Relaxed structures from a DFT study of the reaction Ge-S + H2O → Ge-OH + H-S of one molecule with one Ge-S bond in amorphous GeS2

They can include metastable forms, forms that only their symmetry keeps from distorting, and reference structures, such as a clean host or a free molecule. Many lattices were held, and may come from another functional. Learned potentials proposed many of the starting structures, and made any amorphous part.

A cell of the film with the gas or its products, at a minimum along the reaction's path (34 Ge, 2 H, 1 O and 68 S atoms), relaxed in r2SCAN+rVV10:
105
Lattice="13.929 0.1517 0.3745 0.147 13.489 0.2666 0.3714 0.2651 14.7419" pbc="T T T"
S 8.25 0.462 0.324
Ge 8.792 6.355 0.484
Ge 6.319 1.364 0.702
S 1.296 10.881 0.835
S 12.072 2.206 0.98
S 3.135 2.898 0.966
S 10.067 7.876 1.516
S 4.722 5.89 1.674
Ge 2.675 6.768 1.759
S 13.168 8.441 2.144
S 8.344 5.084 2.276
S 1.127 0.791 2.593
Ge 0.922 9.509 2.555
S 1.316 5.268 2.691
Ge 12.856 1.124 2.78
S 6.033 1.945 2.838
S 11.879 12.692 2.82
S 11.873 5.095 2.872
Ge 10.019 6.305 3.109
S 2.846 8.517 3.123
S 7.264 8.936 3.326
Ge 13.4 6.605 3.373
S 4.947 11.814 4.111
S 8.232 12.532 4.193
S 10.752 9.888 4.269
Ge 6.267 13.605 4.335
S 3.192 3.063 4.419
S 6.075 7.618 4.363
S 0.496 10.661 4.425
Ge 6.908 10.783 4.525
Ge 1.472 1.672 4.619
Ge 12.301 11.44 4.614
S 12.094 1.865 4.769
S 9.647 6.82 5.247
S 13.592 3.072 5.466
S 13.347 7.256 5.502
Ge 11.353 8.223 5.599
S 2.254 13.361 6.035
S 5.899 1.084 6.08
S 5.526 4.785 6.113
Ge 3.481 3.927 6.444
Ge 6.267 8.197 6.549
S 7.277 10.158 6.645
S 11.82 12.465 6.552
S 1.99 5.573 6.723
Ge 3.879 0.595 6.901
S 4.135 8.683 7.081
S 9.598 3.961 7.799
S 11.333 8.674 7.775
S 7.465 6.981 8.014
S 3.262 2.417 8.065
Ge 3.117 6.982 8.053
Ge 11.7 10.844 8.083
Ge 6.102 5.236 8.214
S 4.598 12.254 8.287
S 8.32 0.53 8.959
S 1.482 7.997 9.201
S 13.717 10.857 9.178
S 11.954 0.732 9.295
Ge 8.508 2.709 9.299
S 12.734 4.509 9.281
S 6.442 3.475 9.53
S 4.361 5.811 9.458
S 10.086 11.075 9.574
Ge 10.573 4.66 9.691
Ge 3.148 11.914 9.936
S 1.639 13.59 10.126
Ge 13.624 12.79 10.184
S 9.857 6.664 10.336
Ge 10.221 13.178 10.322
S 1.731 4.605 10.397
Ge 2.565 9.532 10.422
S 4.551 8.713 10.902
S 9.755 3.112 11.089
Ge 13.524 4.661 11.368
S 7.473 10.129 11.627
S 4.381 12.335 11.777
O 13.163 12.396 12.031
S 3.796 2.275 12.079
S 13.086 6.68 12.219
Ge 5.319 10.354 12.185
S 12.885 2.706 12.292
Ge 2.725 4.213 12.334
Ge 10.865 6.83 12.324
S 1.347 9.893 12.313
H 12.186 12.479 12.332
H 13.661 11.651 12.447
S 10.352 13.225 12.501
S 4.338 5.64 12.875
S 10.651 8.969 12.904
Ge 8.514 9.409 13.493
Ge 8.093 12.858 13.491
S 10.24 5.291 13.812
S 1.135 4.445 13.904
S 1.416 0.654 14.037
Ge 3.476 1.567 14.154
Ge 14.06 2.628 14.194
S 7.444 7.566 14.183
Ge 2.623 9.676 14.181
S 4.84 9.998 14.33
S 6.825 3.605 14.367
S 2.138 7.552 14.536
Ge 4.901 4.617 14.791
S 8.624 11.037 14.927
S 5.223 13.647 15.025

A cell of the film with the gas or its products, at a minimum along the reaction's path (34 Ge, 2 H, 1 O and 68 S atoms), relaxed in r2SCAN+rVV10:
105
Lattice="13.929 0.1517 0.3745 0.147 13.489 0.2666 0.3714 0.2651 14.7419" pbc="T T T"
S 8.193 0.417 0.329
Ge 8.785 6.32 0.492
Ge 6.271 1.327 0.699
S 1.39 10.865 0.894
S 12.037 2.18 0.959
S 3.09 2.871 0.963
S 10.045 7.853 1.528
S 4.71 5.842 1.677
Ge 2.667 6.731 1.773
S 13.174 8.437 2.128
S 8.327 5.057 2.288
S 1.095 0.781 2.591
Ge 0.934 9.478 2.574
S 1.279 5.232 2.66
Ge 12.821 1.098 2.761
S 5.984 1.927 2.831
S 11.875 12.655 2.796
S 11.851 5.082 2.862
Ge 9.997 6.286 3.124
S 2.831 8.448 3.177
S 7.23 8.919 3.339
Ge 13.38 6.594 3.353
S 4.908 11.802 4.119
S 8.196 12.513 4.197
S 10.743 9.867 4.258
Ge 6.235 13.59 4.325
S 3.149 3.066 4.44
S 6.051 7.593 4.38
S 0.486 10.636 4.437
Ge 6.87 10.766 4.535
Ge 1.417 1.686 4.611
Ge 12.292 11.42 4.606
S 12.043 1.862 4.734
S 9.639 6.809 5.263
S 13.532 3.082 5.427
S 13.336 7.237 5.484
Ge 11.349 8.216 5.6
S 5.867 1.083 6.068
S 5.473 4.787 6.129
S 2.178 13.39 6.071
Ge 3.429 3.935 6.467
S 11.802 12.465 6.525
Ge 6.231 8.184 6.563
S 7.234 10.147 6.658
S 1.937 5.57 6.768
Ge 3.844 0.617 6.877
S 4.097 8.667 7.103
S 9.556 3.959 7.785
S 11.373 8.684 7.772
S 7.432 6.972 8.027
S 3.25 2.41 8.089
Ge 3.084 6.973 8.094
Ge 11.73 10.863 8.082
Ge 6.07 5.228 8.229
S 4.528 12.223 8.204
S 8.273 0.52 8.901
S 13.757 10.932 9.147
S 11.889 0.698 9.26
Ge 8.477 2.688 9.279
S 12.694 4.481 9.258
S 1.471 7.988 9.279
S 6.415 3.464 9.533
S 4.334 5.797 9.484
S 10.104 11.064 9.574
Ge 10.532 4.649 9.68
Ge 3.242 11.786 9.949
S 1.615 13.525 10.22
S 9.845 6.659 10.337
Ge 10.153 13.18 10.316
S 1.704 4.557 10.381
Ge 13.404 12.704 10.391
Ge 2.589 9.442 10.546
S 4.616 8.68 10.924
S 9.716 3.1 11.073
Ge 13.492 4.621 11.339
S 7.523 10.088 11.622
H 1.588 13.447 11.58
S 4.53 12.34 11.705
S 3.756 2.234 12.077
O 13.182 12.369 12.102
S 12.872 2.645 12.245
S 13.072 6.626 12.216
Ge 5.387 10.327 12.207
Ge 2.685 4.178 12.326
Ge 10.852 6.797 12.329
S 1.435 10.032 12.373
H 12.254 12.542 12.394
S 10.224 13.292 12.487
S 4.304 5.596 12.866
S 10.68 8.931 12.923
Ge 8.547 9.377 13.504
Ge 8.038 12.824 13.478
S 10.231 5.254 13.817
S 1.096 4.399 13.894
S 1.378 0.603 13.993
Ge 3.435 1.534 14.16
Ge 14.013 2.586 14.166
S 7.451 7.538 14.179
Ge 2.686 9.668 14.209
S 4.904 10.005 14.35
S 6.783 3.56 14.353
S 2.172 7.549 14.543
Ge 4.868 4.581 14.787
S 8.639 11.014 14.92
S 5.164 13.61 15.041

A cell of the film after the reaction (34 Ge, 2 H, 1 O and 68 S atoms), relaxed in r2SCAN+rVV10:
105
Lattice="13.929 0.1517 0.3745 0.147 13.489 0.2666 0.3714 0.2651 14.7419" pbc="T T T"
S 8.191 0.425 0.344
Ge 8.794 6.32 0.485
Ge 6.264 1.329 0.706
S 1.416 10.882 0.906
S 12.022 2.188 0.959
S 3.084 2.871 0.975
S 10.053 7.85 1.525
S 4.712 5.846 1.693
Ge 2.675 6.751 1.796
S 13.183 8.453 2.127
S 8.34 5.047 2.275
S 1.072 0.785 2.593
Ge 0.935 9.498 2.584
S 1.284 5.253 2.679
Ge 12.799 1.106 2.763
S 5.968 1.92 2.84
S 11.851 12.663 2.792
S 11.869 5.092 2.861
Ge 10.004 6.279 3.115
S 2.828 8.468 3.201
S 7.228 8.911 3.339
Ge 13.383 6.616 3.362
S 4.904 11.787 4.126
S 10.727 9.863 4.237
S 8.188 12.509 4.204
Ge 6.224 13.581 4.33
S 3.128 3.064 4.442
S 6.041 7.59 4.377
S 0.461 10.657 4.442
Ge 6.868 10.756 4.54
Ge 1.396 1.683 4.615
Ge 12.262 11.426 4.6
S 12.02 1.87 4.735
S 9.632 6.799 5.252
S 13.513 3.08 5.436
S 13.323 7.257 5.493
Ge 11.326 8.221 5.595
S 5.852 1.081 6.069
S 5.452 4.788 6.118
S 2.168 13.383 6.064
Ge 3.413 3.929 6.468
S 11.735 12.46 6.515
Ge 6.228 8.169 6.563
S 7.234 10.132 6.66
S 1.924 5.565 6.789
Ge 3.831 0.61 6.875
S 4.097 8.653 7.112
S 9.573 3.978 7.767
S 11.312 8.692 7.765
S 7.434 6.95 8.015
S 3.234 2.4 8.088
Ge 3.088 6.96 8.109
Ge 11.725 10.86 8.073
Ge 6.068 5.21 8.216
S 4.508 12.203 8.186
S 8.32 0.516 8.872
S 13.794 10.939 9.051
Ge 8.495 2.688 9.244
S 11.929 0.708 9.265
S 12.697 4.497 9.257
S 1.485 7.976 9.309
S 6.416 3.421 9.482
S 4.347 5.782 9.49
S 10.163 11.074 9.632
Ge 10.533 4.669 9.67
Ge 3.255 11.771 9.952
S 1.62 13.492 10.232
S 9.848 6.677 10.336
Ge 10.188 13.207 10.325
S 1.706 4.551 10.385
Ge 13.41 12.662 10.351
Ge 2.613 9.436 10.561
S 4.636 8.667 10.944
S 9.712 3.114 11.051
Ge 13.493 4.63 11.339
S 7.544 10.095 11.628
H 1.586 13.404 11.591
S 4.555 12.336 11.693
O 13.141 12.241 12.033
S 3.752 2.236 12.086
S 13.081 6.637 12.216
Ge 5.409 10.325 12.211
S 12.863 2.662 12.254
Ge 2.682 4.181 12.334
Ge 10.863 6.808 12.326
H 12.238 12.5 12.343
S 1.46 10.042 12.386
S 10.241 13.341 12.497
S 4.299 5.598 12.878
S 10.694 8.938 12.93
Ge 8.563 9.384 13.511
Ge 8.054 12.835 13.485
S 10.237 5.258 13.804
S 1.094 4.41 13.903
S 1.366 0.615 13.999
Ge 3.429 1.538 14.168
Ge 14.004 2.603 14.173
S 7.46 7.547 14.183
Ge 2.71 9.68 14.222
S 6.776 3.566 14.366
S 4.928 10.021 14.358
S 2.187 7.565 14.562
Ge 4.86 4.585 14.802
S 8.661 11.025 14.925
S 5.16 13.613 15.041

A cell of the film with the gas or its products, at a minimum along the reaction's path (34 Ge, 2 H, 1 O and 68 S atoms), relaxed in r2SCAN+rVV10:
105
Lattice="13.929 0.1517 0.3745 0.147 13.489 0.2666 0.3714 0.2651 14.7419" pbc="T T T"
S 8.275 0.364 0.305
Ge 8.834 6.255 0.465
Ge 6.344 1.268 0.678
S 1.338 10.794 0.806
S 3.165 2.81 0.941
S 12.094 2.122 0.957
S 10.112 7.775 1.493
S 4.763 5.796 1.646
Ge 2.72 6.682 1.734
S 13.213 8.357 2.124
S 8.394 4.98 2.256
Ge 0.97 9.426 2.53
S 1.154 0.711 2.568
S 1.361 5.187 2.676
Ge 12.882 1.044 2.759
S 6.063 1.859 2.812
S 11.91 12.609 2.798
S 11.929 5.007 2.857
Ge 10.069 6.205 3.087
S 2.896 8.435 3.094
S 7.32 8.861 3.303
Ge 13.447 6.526 3.359
S 4.991 11.728 4.091
S 10.79 9.8 4.24
S 8.273 12.46 4.186
S 6.12 7.545 4.328
Ge 6.303 13.525 4.317
S 3.226 2.976 4.388
S 0.537 10.581 4.398
Ge 6.956 10.704 4.507
Ge 1.505 1.589 4.594
Ge 12.338 11.353 4.588
S 12.125 1.786 4.749
S 9.686 6.728 5.222
S 13.627 2.988 5.447
S 13.384 7.178 5.487
Ge 11.385 8.137 5.576
S 2.288 13.276 6.007
S 5.928 1.008 6.059
S 5.557 4.705 6.077
Ge 3.515 3.844 6.411
Ge 6.307 8.112 6.519
S 11.853 12.379 6.525
S 7.317 10.072 6.627
S 2.024 5.489 6.691
Ge 3.907 0.516 6.878
S 4.174 8.596 7.047
S 9.634 3.88 7.768
S 11.356 8.592 7.751
S 3.284 2.339 8.035
Ge 3.154 6.896 8.02
S 7.5 6.891 7.984
Ge 11.738 10.76 8.058
Ge 6.133 5.149 8.179
S 4.63 12.177 8.263
S 8.36 0.442 8.922
S 13.763 10.777 9.136
S 1.52 7.915 9.168
S 11.992 0.651 9.267
Ge 8.541 2.623 9.26
S 12.764 4.421 9.255
S 4.394 5.723 9.425
S 6.47 3.378 9.482
S 10.134 10.992 9.562
Ge 10.604 4.576 9.664
Ge 3.184 11.831 9.914
S 1.672 13.503 10.115
Ge 13.66 12.704 10.152
S 9.89 6.58 10.313
Ge 10.258 13.101 10.297
S 1.763 4.52 10.372
Ge 2.604 9.447 10.394
S 4.59 8.624 10.868
S 9.78 3.027 11.056
Ge 13.556 4.574 11.34
S 7.515 10.03 11.607
S 4.425 12.244 11.753
O 13.176 12.292 11.989
S 3.813 2.181 12.056
S 13.121 6.592 12.194
Ge 5.361 10.258 12.157
S 12.913 2.621 12.264
Ge 2.75 4.124 12.312
Ge 10.901 6.736 12.301
S 1.387 9.804 12.286
H 12.199 12.394 12.294
H 13.668 11.546 12.408
S 10.384 13.16 12.476
S 4.37 5.545 12.848
S 10.69 8.873 12.886
Ge 8.553 9.314 13.477
Ge 8.127 12.763 13.466
S 10.274 5.193 13.783
S 1.161 4.357 13.882
S 1.435 0.566 14.019
Ge 3.496 1.475 14.133
Ge 14.081 2.542 14.171
S 7.482 7.474 14.175
Ge 2.662 9.586 14.154
S 6.856 3.507 14.339
S 4.879 9.902 14.301
S 2.178 7.462 14.511
Ge 4.935 4.522 14.763
S 8.67 10.948 14.903
S 5.245 13.555 15.002

A cell of the film with the gas or its products, at a minimum along the reaction's path (34 Ge, 2 H, 1 O and 68 S atoms), relaxed in r2SCAN+rVV10:
105
Lattice="13.929 0.1517 0.3745 0.147 13.489 0.2666 0.3714 0.2651 14.7419" pbc="T T T"
S 8.292 0.414 0.346
Ge 8.846 6.266 0.433
Ge 6.352 1.295 0.723
S 12.093 2.171 0.965
S 3.156 2.843 0.998
S 1.516 10.837 0.951
S 10.113 7.786 1.481
S 4.791 5.802 1.745
Ge 2.755 6.705 1.861
S 13.248 8.409 2.146
S 8.408 4.969 2.211
S 1.134 0.736 2.612
Ge 1.003 9.451 2.606
S 1.353 5.21 2.743
S 11.902 12.641 2.73
Ge 12.867 1.076 2.754
S 6.041 1.883 2.859
S 11.948 5.039 2.852
Ge 10.064 6.204 3.053
S 2.873 8.419 3.281
S 7.249 8.864 3.323
Ge 13.447 6.57 3.376
S 4.933 11.75 4.119
S 10.736 9.817 4.171
S 8.217 12.46 4.19
S 6.084 7.534 4.377
S 0.462 10.623 4.449
Ge 6.255 13.541 4.35
S 3.17 3.01 4.473
Ge 6.891 10.713 4.519
Ge 12.277 11.378 4.515
Ge 1.456 1.608 4.647
S 12.069 1.807 4.735
S 9.644 6.727 5.179
S 13.561 2.992 5.482
S 13.328 7.223 5.511
Ge 11.319 8.154 5.517
S 5.888 1.018 6.097
S 5.503 4.73 6.137
S 2.245 13.299 6.061
S 11.692 12.452 6.423
Ge 3.465 3.865 6.502
Ge 6.274 8.129 6.56
S 7.273 10.094 6.641
S 1.984 5.521 6.821
Ge 3.877 0.52 6.937
S 4.148 8.621 7.123
S 11.154 8.658 7.68
S 9.649 3.893 7.779
Ge 11.496 10.825 7.9
S 7.499 6.909 7.998
S 3.263 2.339 8.113
Ge 3.147 6.93 8.126
Ge 6.127 5.173 8.226
S 4.579 12.156 8.285
S 13.772 10.886 8.714
S 8.376 0.459 8.958
S 12.02 0.63 9.251
Ge 8.556 2.642 9.278
S 12.797 4.431 9.266
S 1.573 7.929 9.39
S 6.486 3.398 9.516
S 4.422 5.767 9.509
S 10.175 11.025 9.626
Ge 10.635 4.586 9.668
H 13.537 9.97 9.678
Ge 3.2 11.82 10.005
S 1.631 13.444 10.139
S 9.93 6.598 10.304
Ge 13.595 12.644 10.279
S 1.793 4.524 10.411
Ge 10.285 13.165 10.361
Ge 2.699 9.453 10.597
S 4.717 8.67 10.954
S 9.81 3.041 11.064
Ge 13.581 4.585 11.356
S 7.601 10.115 11.631
O 13.082 11.642 11.626
S 4.517 12.316 11.774
S 3.822 2.207 12.113
H 12.294 11.992 12.106
S 13.149 6.607 12.203
Ge 5.456 10.34 12.219
S 12.934 2.635 12.282
Ge 10.93 6.763 12.299
Ge 2.767 4.152 12.364
S 1.532 9.953 12.454
S 10.43 13.162 12.525
S 4.378 5.578 12.912
S 10.742 8.898 12.89
Ge 8.615 9.358 13.493
Ge 8.174 12.814 13.486
S 10.298 5.207 13.763
S 1.165 4.388 13.918
S 1.44 0.59 14.069
S 7.515 7.507 14.141
Ge 3.5 1.505 14.191
Ge 14.096 2.568 14.193
Ge 2.808 9.63 14.263
S 6.849 3.538 14.389
S 5.022 9.974 14.374
S 2.277 7.518 14.631
Ge 4.933 4.556 14.834
S 8.724 10.983 14.928
S 5.252 13.585 15.049

A cell of the film after the reaction (34 Ge, 2 H, 1 O and 68 S atoms), relaxed in r2SCAN+rVV10:
105
Lattice="13.929 0.1517 0.3745 0.147 13.489 0.2666 0.3714 0.2651 14.7419" pbc="T T T"
S 8.301 0.414 0.353
Ge 8.843 6.266 0.452
Ge 6.358 1.289 0.731
S 12.083 2.175 0.952
S 3.164 2.831 1.005
S 1.534 10.844 0.964
S 10.111 7.789 1.495
S 4.792 5.795 1.756
Ge 2.76 6.705 1.86
S 13.244 8.418 2.132
S 8.403 4.977 2.236
S 1.109 0.75 2.61
Ge 1.003 9.448 2.601
Ge 12.844 1.085 2.745
S 1.345 5.207 2.715
S 11.884 12.648 2.716
S 11.941 5.043 2.849
S 6.034 1.869 2.868
Ge 10.061 6.212 3.073
S 2.863 8.411 3.294
S 7.25 8.858 3.338
Ge 13.446 6.572 3.355
S 4.93 11.734 4.143
S 10.73 9.813 4.174
S 8.211 12.455 4.215
S 6.081 7.528 4.386
S 0.444 10.633 4.438
Ge 6.246 13.531 4.365
S 3.142 3.015 4.477
Ge 6.893 10.701 4.543
Ge 12.257 11.387 4.5
Ge 1.421 1.622 4.644
S 12.034 1.817 4.722
S 9.664 6.734 5.205
S 13.523 2.995 5.487
S 13.352 7.228 5.487
Ge 11.345 8.162 5.523
S 2.23 13.305 6.044
S 5.864 1.026 6.102
S 5.479 4.73 6.132
S 11.668 12.46 6.405
Ge 3.444 3.868 6.508
Ge 6.274 8.107 6.573
S 7.277 10.072 6.661
S 1.969 5.521 6.848
Ge 3.857 0.519 6.945
S 4.152 8.598 7.142
H 0.372 11.671 7.356
S 11.243 8.668 7.689
S 9.666 3.891 7.778
Ge 11.578 10.837 7.901
S 7.501 6.876 7.999
S 3.236 2.336 8.114
Ge 6.12 5.148 8.221
Ge 3.14 6.92 8.163
S 4.538 12.13 8.257
S 13.879 10.98 8.704
S 8.418 0.437 8.944
S 12.05 0.671 9.27
Ge 8.569 2.625 9.261
S 12.798 4.433 9.279
S 1.558 7.943 9.388
S 6.481 3.34 9.468
S 4.429 5.741 9.525
Ge 10.634 4.586 9.677
S 10.29 11.024 9.652
Ge 3.208 11.817 10.022
S 1.673 13.472 10.18
S 9.934 6.6 10.312
Ge 13.634 12.689 10.292
S 1.795 4.52 10.421
Ge 10.329 13.173 10.365
Ge 2.685 9.452 10.607
S 4.702 8.659 10.966
S 9.793 3.041 11.065
Ge 13.583 4.584 11.368
S 7.613 10.096 11.631
O 13.125 11.655 11.613
S 4.566 12.317 11.753
S 3.833 2.203 12.118
H 12.314 11.97 12.077
S 13.148 6.599 12.227
Ge 5.47 10.329 12.214
S 12.938 2.63 12.283
Ge 10.93 6.761 12.31
Ge 2.773 4.145 12.371
S 1.532 9.971 12.468
S 10.453 13.16 12.532
S 4.383 5.571 12.923
S 10.744 8.892 12.91
Ge 8.615 9.351 13.503
Ge 8.195 12.815 13.487
S 10.284 5.206 13.773
S 1.173 4.381 13.926
S 1.445 0.587 14.072
Ge 3.508 1.497 14.194
Ge 14.1 2.564 14.193
S 7.508 7.511 14.171
Ge 2.82 9.641 14.264
S 6.858 3.537 14.406
S 5.032 9.991 14.374
S 2.292 7.528 14.63
Ge 4.939 4.549 14.844
S 8.721 10.984 14.931
S 5.264 13.579 15.046

A cell of the film after the gas was taken out (34 Ge and 68 S atoms), relaxed in r2SCAN+rVV10:
102
Lattice="13.929 0.1517 0.3745 0.147 13.489 0.2666 0.3714 0.2651 14.7419" pbc="T T T"
S 8.363 0.446 0.244
Ge 8.819 6.295 0.452
Ge 6.404 1.274 0.642
S 12.117 2.113 0.944
S 3.188 2.799 0.937
S 1.39 10.804 0.865
S 10.102 7.806 1.491
S 4.771 5.791 1.659
Ge 2.727 6.675 1.739
S 13.222 8.362 2.117
S 8.373 5.01 2.237
Ge 0.985 9.41 2.546
S 1.161 0.721 2.577
S 1.353 5.17 2.649
Ge 12.889 1.032 2.743
S 6.072 1.839 2.786
S 11.911 5.011 2.821
S 11.928 12.592 2.767
Ge 10.057 6.219 3.065
S 2.887 8.396 3.142
Ge 13.442 6.515 3.329
S 7.252 8.813 3.299
S 4.931 11.715 4.056
S 8.223 12.404 4.125
S 10.785 9.792 4.235
Ge 6.269 13.496 4.274
S 3.21 2.978 4.434
S 6.088 7.484 4.353
S 0.531 10.56 4.417
Ge 6.885 10.669 4.479
Ge 1.472 1.608 4.604
Ge 12.346 11.338 4.556
S 12.104 1.773 4.726
S 9.681 6.72 5.208
S 13.584 2.998 5.434
S 13.383 7.153 5.466
Ge 11.389 8.115 5.55
S 5.902 0.96 6.033
S 5.55 4.675 6.138
S 2.213 13.301 6.054
Ge 3.503 3.827 6.469
Ge 6.272 8.092 6.531
S 11.832 12.38 6.485
S 7.257 10.066 6.606
S 2.005 5.465 6.758
Ge 3.888 0.496 6.877
S 4.141 8.576 7.07
S 11.353 8.574 7.729
S 9.626 3.842 7.808
S 7.489 6.898 7.999
Ge 11.652 10.75 7.991
S 3.311 2.301 8.084
Ge 3.133 6.891 8.074
Ge 6.134 5.151 8.234
S 4.542 12.109 8.212
S 8.351 0.431 9.024
S 13.687 10.784 9.137
S 11.973 0.731 9.249
S 1.508 7.915 9.244
Ge 8.544 2.612 9.335
S 12.779 4.424 9.266
S 4.395 5.735 9.476
S 10.068 10.993 9.486
S 6.49 3.414 9.581
Ge 10.62 4.559 9.683
Ge 13.737 12.835 9.731
Ge 3.176 11.781 9.935
S 1.612 13.453 10.231
S 9.894 6.564 10.308
S 1.769 4.53 10.384
Ge 10.279 13.053 10.353
Ge 2.59 9.42 10.503
S 4.606 8.643 10.903
S 9.832 3.005 11.097
Ge 13.564 4.579 11.357
S 7.519 10.064 11.587
S 4.463 12.291 11.709
S 3.82 2.19 12.042
S 13.117 6.594 12.209
Ge 5.376 10.3 12.169
S 12.946 2.609 12.265
Ge 2.764 4.133 12.319
Ge 10.894 6.758 12.302
S 1.401 9.934 12.343
S 10.557 12.989 12.487
S 4.382 5.552 12.859
S 10.693 8.901 12.858
Ge 8.27 12.848 13.369
Ge 8.563 9.361 13.463
S 10.258 5.221 13.784
S 1.176 4.353 13.889
S 1.479 0.556 14.023
Ge 3.541 1.472 14.123
Ge 14.118 2.526 14.17
S 7.477 7.525 14.164
Ge 2.683 9.613 14.167
S 6.879 3.532 14.333
S 4.899 9.961 14.312
S 2.207 7.484 14.518
Ge 4.951 4.524 14.77
S 8.653 11.01 14.868
S 5.313 13.56 14.945

A cell of the film with the gas or its products, at a minimum along the reaction's path (34 Ge, 2 H, 1 O and 68 S atoms), relaxed in r2SCAN+rVV10:
105
Lattice="14.2272 -0.506 -0.2694 -0.4962 14.2241 -0.0402 -0.2698 -0.0432 13.937" pbc="T T T"
Ge 9.958 1.544 0.081
Ge 12.856 3.186 0.188
Ge 2.486 8.918 0.276
Ge 6.916 1.424 0.41
S 8.535 10.13 0.656
S 13.659 1.196 0.833
S 4.835 1.525 1.087
S -0.076 5.409 1.118
S 8.597 6.338 1.067
S 11.769 8.62 1.147
Ge 10.981 6.081 1.246
S 10.964 3.27 1.34
S 5.726 8.154 1.565
S 5.502 11.918 1.67
Ge 7.969 8.271 1.832
S 8.46 1.064 1.864
S 5.539 4.971 2.111
S -0.334 12.14 2.05
S 2.68 9.483 2.454
Ge 4.881 9.937 2.522
Ge 4.638 3.046 2.72
Ge 12.516 10.177 2.675
S 2.431 2.703 2.761
S 11.463 6.147 3.518
S 10.666 10.992 3.606
S 2.119 6.301 3.673
Ge 1.102 11.392 3.741
Ge 5.952 12.313 3.803
S 12.056 0.183 3.871
S 13.656 3.436 3.852
S 8.357 8.5 4.002
S 8.096 12.778 4.015
Ge 1.636 4.191 4.202
Ge 6.286 4.993 4.242
S -0.344 9.62 4.288
Ge 9.634 6.74 4.54
S 4.668 13.963 4.527
S 5.591 2.928 4.723
S 8.465 4.814 4.662
S 5.38 10.327 4.652
Ge 11.419 12.522 5.031
Ge 13.21 1.656 5.118
S 5.398 6.642 5.47
Ge 3.209 6.23 5.617
S 13.375 11.894 5.928
S 0.861 1.244 6.215
S 8.34 1.361 6.21
Ge 8.155 13.358 6.152
S 2.529 4.191 6.253
S 10.385 7.827 6.368
S 11.711 2.316 6.595
Ge 4.797 13.471 6.69
S 2.45 7.873 6.946
S 2.924 12.303 6.875
S 10.131 12.669 6.89
S 13.308 5.793 7.025
S 6.593 12.279 7.32
S -0.555 14.077 7.361
S 6.916 4.085 7.796
Ge 12.7 3.844 7.882
Ge 11.334 6.528 7.933
S 5.054 1.012 8.036
Ge 7.123 1.873 7.989
H 8.635 7.35 8.287
O 8.945 6.434 8.415
S 5.617 8.39 8.367
Ge 3.647 7.487 8.774
S 10.932 4.581 9
S 0.715 11.017 9.072
Ge 2.577 12.238 9.056
S 3.647 5.288 9.161
H 8.509 6.085 9.217
S 0.039 3.209 9.274
S 11.99 8.185 9.372
S 8.469 9.345 9.417
Ge 5.733 4.648 9.608
S 8.369 1.346 9.782
S 2.487 -0.036 9.985
S 4.477 11.623 10.078
Ge 6.752 8.162 10.256
S 2.558 8.411 10.485
Ge 10.279 8.8 10.635
S 5.081 2.888 10.827
S 7.001 5.992 10.901
S 0.297 11.135 11.077
S 13.416 -0.164 11.274
Ge -0.162 3.977 11.331
S 0.11 6.171 11.282
Ge 3.99 9.866 11.328
Ge 6.936 1.796 11.395
Ge 0.555 13.338 11.42
S 10.852 10.556 11.927
S 12.046 3.088 11.966
S 5.935 9.105 12.071
S 9.621 7.446 12.287
S 1.469 3.062 12.531
S 6.413 -0.005 12.576
S 7.748 3.032 13.123
Ge 0.348 1.238 13.236
S 3.187 10.631 13.256
Ge 0.583 6.569 13.403
S 1.306 13.805 13.481
Ge 10.033 9.27 13.556
S 0.079 8.727 13.692
S 2.789 6.753 13.846
